Relaxed structures: Fd-3m ZnRh2O4(100) on P4/nmm CaHBr(001)

2 cells of ZnRh2O4(100) on 5 of CaHBr(001), with [010] along [120]; the film is strained by +1.0% and +1.0% in the plane and −1.2% along its normal. The learned potential PET-MAD placed the film on the substrate, for up to three pairs of terminations. DFT then relaxed up to 6 Å on each side of the interface, with the rest of the substrate held and the rest of the film rigid, and the same atoms of each slab alone.

The interface (30 Br, 30 Ca, 30 H, 88 O, 44 Rh and 22 Zn atoms), relaxed in r2SCAN+rVV10:
244
Lattice="3.8405 7.681 0 -7.681 3.8405 0 0 0 60.48" pbc="T T F"
Br -5.762 3.845 7.072
Br -1.922 3.845 7.072
Br 1.919 3.845 7.072
Br -1.922 7.685 7.072
Br 1.919 7.685 7.072
Ca -3.842 1.923 8.429
Ca -0.001 1.923 8.429
Ca -3.842 5.763 8.429
Ca -0.001 5.763 8.429
Ca -3.842 9.604 8.429
H -0.001 0.002 9.716
H -1.927 1.922 9.715
H -3.841 3.843 9.716
H -0.001 3.843 9.716
H -5.767 5.762 9.715
H -1.927 5.762 9.715
H 1.914 5.762 9.715
H -3.841 7.683 9.716
H -0.001 7.683 9.716
H -1.927 9.603 9.715
Ca -5.767 3.843 11.009
Ca -1.926 3.843 11.009
Ca 1.914 3.843 11.009
Ca -1.926 7.683 11.009
Ca 1.914 7.683 11.009
Br -3.841 1.92 12.31
Br 0 1.92 12.31
Br -3.84 5.761 12.31
Br 0 5.761 12.31
Br -3.841 9.601 12.31
Br -5.761 3.84 14.981
Br -1.92 3.841 14.981
Br 1.92 3.841 14.981
Br -1.92 7.681 14.981
Br 1.92 7.681 14.981
Ca -3.841 1.92 16.293
Ca 0 1.92 16.293
Ca -3.84 5.761 16.293
Ca 0 5.761 16.293
Ca -3.841 9.601 16.293
H 0 0 17.585
H -1.92 1.92 17.585
H -3.841 3.84 17.585
H 0 3.84 17.585
H -5.761 5.761 17.585
H -1.92 5.761 17.585
H 1.92 5.761 17.585
H -3.841 7.681 17.585
H 0 7.681 17.585
H -1.92 9.601 17.585
Ca -5.761 3.84 18.878
Ca -1.92 3.841 18.878
Ca 1.92 3.841 18.878
Ca -1.92 7.681 18.878
Ca 1.92 7.681 18.878
Br -3.841 1.92 20.19
Br 0 1.92 20.19
Br -3.84 5.761 20.19
Br 0 5.761 20.19
Br -3.841 9.601 20.19
Br -5.761 3.84 22.861
Br -1.92 3.841 22.861
Br 1.92 3.841 22.861
Br -1.92 7.681 22.861
Br 1.92 7.681 22.861
Ca -0.004 5.761 24.131
Ca 0.009 1.888 24.162
Ca -3.867 1.952 24.19
Ca -3.859 5.731 24.174
Ca -3.831 9.61 24.168
H -1.916 1.916 25.439
H -0.006 3.797 25.449
H -1.906 5.754 25.405
H 1.921 5.759 25.39
H -3.845 7.655 25.42
H -0.002 7.698 25.396
H -3.867 3.845 25.471
H -5.789 5.72 25.548
H -1.961 9.63 25.479
H -3.84 11.516 25.52
Ca -1.93 3.831 26.687
Ca 1.913 3.865 26.663
Ca -1.894 7.699 26.661
Ca 1.884 7.669 26.681
Ca -5.871 3.769 27.059
Br -3.725 5.717 27.871
Br 0.072 5.813 27.925
Br -0.055 9.603 28.011
Br -0.127 1.98 28.098
Br -3.96 9.425 28.06
O -6.406 3.799 29.802
Rh -0.508 0.63 30.16
O -1.471 4.785 30.161
Rh -3.068 5.756 30.247
O 1.514 8.644 30.311
O -4.688 6.631 30.403
Zn -5.412 3.307 31.287
Zn -0.14 5.026 31.431
O 2.961 7.749 32.15
Rh -1.952 7.662 32.229
Rh 1.07 8.6 32.156
O -0.849 9.484 32.233
Rh 0.007 1.873 32.288
O 0.969 3.717 32.309
O -2.917 5.909 32.272
Rh -4.803 6.792 32.258
O -0.032 6.82 32.253
O -3.769 8.473 32.33
O -1.824 2.645 32.429
O -5.761 4.968 32.355
Zn -2.383 4.256 33.314
Zn -4.28 10.034 33.315
O -1.753 7.788 34.221
O 0.831 8.637 34.245
O 0.172 2.038 34.325
O -4.931 6.747 34.341
Rh 0.017 6.773 34.307
Rh -0.934 9.651 34.307
O -3.972 3.843 34.402
Rh 0.969 3.899 34.352
Rh -5.736 4.865 34.358
O -0.819 4.903 34.387
O 1.79 5.78 34.401
O -2.722 10.666 34.393
Zn -1.455 1.504 35.36
Zn -3.35 7.269 35.38
Rh -3.824 3.907 36.432
O 0.939 4.038 36.373
O -5.704 4.736 36.372
Rh -0.942 4.867 36.433
Rh 1.937 5.827 36.432
O 0.056 6.656 36.372
O -0.981 9.799 36.373
Rh -2.863 10.627 36.433
O -1.941 3.079 36.492
O -2.825 5.695 36.49
O 2.935 7.616 36.49
O -3.862 8.84 36.492
Zn -6.223 6.306 37.484
Zn -0.462 8.227 37.484
Rh -1.902 2.949 38.534
O -3.691 3.947 38.474
O -1.075 4.83 38.475
Rh -2.863 5.829 38.534
O 2.07 5.867 38.474
Rh 2.897 7.749 38.534
Rh -3.822 8.71 38.534
O -2.995 10.591 38.475
O -0.114 1.951 38.594
O -4.651 6.828 38.594
O -2.034 7.711 38.594
O 1.11 8.748 38.594
Zn -5.262 3.428 39.584
Zn 0.499 5.348 39.584
Rh 0.017 1.986 40.635
O -1.864 2.816 40.575
O -2.901 5.958 40.576
Rh -4.783 6.787 40.636
Rh -1.903 7.747 40.635
O 2.859 7.878 40.576
O -3.784 8.576 40.575
Rh 0.978 8.707 40.636
O 1.015 3.775 40.693
O -5.782 4.999 40.696
O -0.021 6.92 40.696
O -0.905 9.536 40.693
Zn -2.382 4.386 41.687
Zn -4.302 10.147 41.687
O 0.149 2.027 42.678
Rh 0.977 3.909 42.737
Rh -5.743 4.869 42.737
O -4.916 6.75 42.678
Rh 0.018 6.789 42.737
O -1.771 7.788 42.678
O 0.845 8.671 42.678
Rh -0.943 9.67 42.737
O -3.955 3.871 42.797
O -0.811 4.907 42.797
O 1.806 5.791 42.797
O -2.731 10.668 42.797
Zn -1.422 1.508 43.788
Zn -3.342 7.269 43.788
Rh -3.824 3.907 44.838
O 0.939 4.038 44.779
O -5.704 4.736 44.778
Rh -0.942 4.867 44.839
Rh 1.937 5.827 44.838
O 0.056 6.656 44.778
O -0.981 9.799 44.779
Rh -2.863 10.627 44.839
O -1.941 3.079 44.899
O -2.825 5.695 44.896
O 2.935 7.616 44.896
O -3.862 8.84 44.899
Zn -6.223 6.306 45.89
Zn -0.462 8.227 45.89
Rh -1.902 2.949 46.94
O -3.691 3.947 46.881
O -1.075 4.83 46.881
Rh -2.863 5.829 46.94
O 2.07 5.867 46.881
Rh 2.897 7.749 46.94
Rh -3.822 8.71 46.94
O -2.995 10.591 46.881
O -0.114 1.951 47
O -4.651 6.828 47
O -2.034 7.711 47
O 1.11 8.748 47
Zn -5.267 3.445 47.995
Zn 0.494 5.365 47.995
Rh 0.012 1.99 49.033
O -1.868 2.82 48.978
O -2.918 5.973 48.975
Rh -4.795 6.79 49.044
Rh -1.908 7.75 49.033
O 2.843 7.894 48.975
O -3.788 8.581 48.978
Rh 0.966 8.71 49.044
O 1.027 3.76 49.074
O -5.793 5.015 49.083
O -0.032 6.935 49.083
O -0.893 9.52 49.074
Zn -2.549 4.36 50.058
Zn -4.469 10.12 50.058
O 0.093 2.034 51.053
O -4.063 3.838 51.099
Rh 0.88 3.941 51.132
O -0.883 4.883 51.147
O 1.698 5.758 51.099
O -4.993 6.753 51.111
O -1.827 7.794 51.053
O 0.768 8.673 51.111
Rh -1.041 9.702 51.132
O -2.803 10.644 51.147
Rh -5.797 4.835 51.179
Rh -0.036 6.755 51.179
Zn -1.608 1.796 52.033
Zn -3.528 7.557 52.033
O -5.966 4.429 53.042
O -0.206 6.35 53.042
Rh -0.728 4.594 53.135
Rh -2.648 10.355 53.135
O -1.446 2.939 53.473
O -3.366 8.7 53.473

The strained slab of Fd-3m ZnRh2O4(100) alone (88 O, 44 Rh and 22 Zn atoms), relaxed in r2SCAN+rVV10:
154
Lattice="3.8405 7.681 0 -7.681 3.8405 0 0 0 38.4" pbc="T T F"
O -1.022 5.306 7.448
O -2.943 11.067 7.448
Rh -2.696 6.03 7.722
Rh 3.065 7.951 7.722
O -4.462 6.573 7.827
O 1.299 8.493 7.827
Zn -5.639 3.138 8.871
Zn 0.121 5.059 8.871
O -2.908 5.806 9.696
Rh -4.791 6.669 9.691
O 2.852 7.727 9.696
Rh 0.97 8.589 9.691
Rh -0.051 1.808 9.765
O -1.875 2.626 9.837
O 0.99 3.637 9.782
O -5.808 4.87 9.821
O -0.047 6.791 9.821
Rh -1.971 7.569 9.765
O -3.795 8.387 9.837
O -0.931 9.398 9.782
Zn -2.388 4.177 10.831
Zn -4.308 9.937 10.831
O 0.137 1.989 11.788
Rh 0.95 3.843 11.837
Rh -5.771 4.81 11.843
O -4.958 6.682 11.793
Rh -0.01 6.73 11.843
O -1.783 7.75 11.788
O 0.803 8.602 11.793
Rh -0.97 9.604 11.837
O -3.998 3.805 11.906
O -0.844 4.852 11.895
O 1.762 5.725 11.906
O -2.764 10.613 11.895
Zn -1.474 1.459 12.88
Zn -3.394 7.22 12.88
Rh -3.855 3.861 13.94
O 0.908 3.993 13.881
O -5.736 4.69 13.88
Rh -0.974 4.821 13.941
Rh 1.905 5.782 13.94
O 0.025 6.611 13.88
O -1.013 9.753 13.881
Rh -2.894 10.582 13.941
O -1.973 3.034 14
O -2.857 5.65 13.998
O 2.904 7.57 13.998
O -3.893 8.794 14
Zn -6.254 6.261 14.992
Zn -0.493 8.181 14.992
Rh -1.934 2.904 16.041
O -3.723 3.902 15.982
O -1.107 4.785 15.983
Rh -2.895 5.784 16.042
O 2.038 5.822 15.982
Rh 2.866 7.704 16.042
Rh -3.854 8.664 16.041
O -3.027 10.546 15.983
O -0.146 1.905 16.102
O -4.683 6.782 16.102
O -2.066 7.666 16.102
O 1.078 8.703 16.102
Zn -5.294 3.383 17.092
Zn 0.467 5.303 17.092
Rh -0.015 1.941 18.143
O -1.895 2.77 18.083
O -2.933 5.913 18.084
Rh -4.814 6.742 18.144
Rh -1.935 7.702 18.143
O 2.828 7.833 18.084
O -3.816 8.531 18.083
Rh 0.946 8.662 18.144
O 0.984 3.73 18.201
O -5.813 4.954 18.203
O -0.053 6.874 18.203
O -0.937 9.49 18.201
Zn -2.414 4.341 19.195
Zn -4.334 10.102 19.195
O 0.118 1.981 20.186
Rh 0.946 3.863 20.245
Rh -5.774 4.824 20.244
O -4.947 6.705 20.186
Rh -0.014 6.744 20.244
O -1.803 7.742 20.186
O 0.813 8.625 20.186
Rh -0.975 9.624 20.245
O -3.986 3.825 20.305
O -0.842 4.862 20.305
O 1.775 5.746 20.305
O -2.762 10.623 20.305
Zn -1.453 1.462 21.296
Zn -3.374 7.223 21.296
Rh -3.855 3.861 22.346
O 0.908 3.993 22.287
O -5.736 4.69 22.286
Rh -0.974 4.821 22.347
Rh 1.905 5.782 22.346
O 0.025 6.611 22.286
O -1.013 9.753 22.287
Rh -2.894 10.582 22.347
O -1.973 3.034 22.407
O -2.857 5.65 22.404
O 2.904 7.57 22.404
O -3.893 8.794 22.407
Zn -6.254 6.261 23.398
Zn -0.493 8.181 23.398
Rh -1.934 2.904 24.448
O -3.723 3.902 24.389
O -1.107 4.785 24.389
Rh -2.895 5.784 24.448
O 2.038 5.822 24.389
Rh 2.866 7.704 24.448
Rh -3.854 8.664 24.448
O -3.027 10.546 24.389
O -0.146 1.905 24.508
O -4.683 6.782 24.508
O -2.066 7.666 24.508
O 1.078 8.703 24.508
Zn -5.299 3.399 25.503
Zn 0.462 5.32 25.503
Rh -0.019 1.944 26.541
O -1.9 2.774 26.486
O -2.95 5.928 26.483
Rh -1.939 7.705 26.541
O 2.811 7.848 26.483
O -3.82 8.535 26.486
O 0.995 3.714 26.582
O -5.824 4.97 26.591
Rh -4.826 6.744 26.552
O -0.064 6.89 26.591
Rh 0.934 8.665 26.552
O -0.925 9.475 26.582
Zn -2.58 4.314 27.566
Zn -4.5 10.075 27.566
O 0.062 1.988 28.561
O -4.095 3.793 28.607
Rh 0.848 3.895 28.64
O 1.666 5.713 28.607
O -5.024 6.707 28.619
O -1.859 7.749 28.561
O 0.736 8.627 28.619
Rh -1.072 9.656 28.64
Rh -5.828 4.789 28.686
O -0.914 4.838 28.655
Rh -0.068 6.709 28.686
O -2.835 10.599 28.655
Zn -1.639 1.751 29.541
Zn -3.559 7.511 29.541
O -5.998 4.384 30.55
O -0.237 6.304 30.55
Rh -0.759 4.549 30.643
Rh -2.679 10.31 30.643
O -1.478 2.894 30.981
O -3.398 8.654 30.981
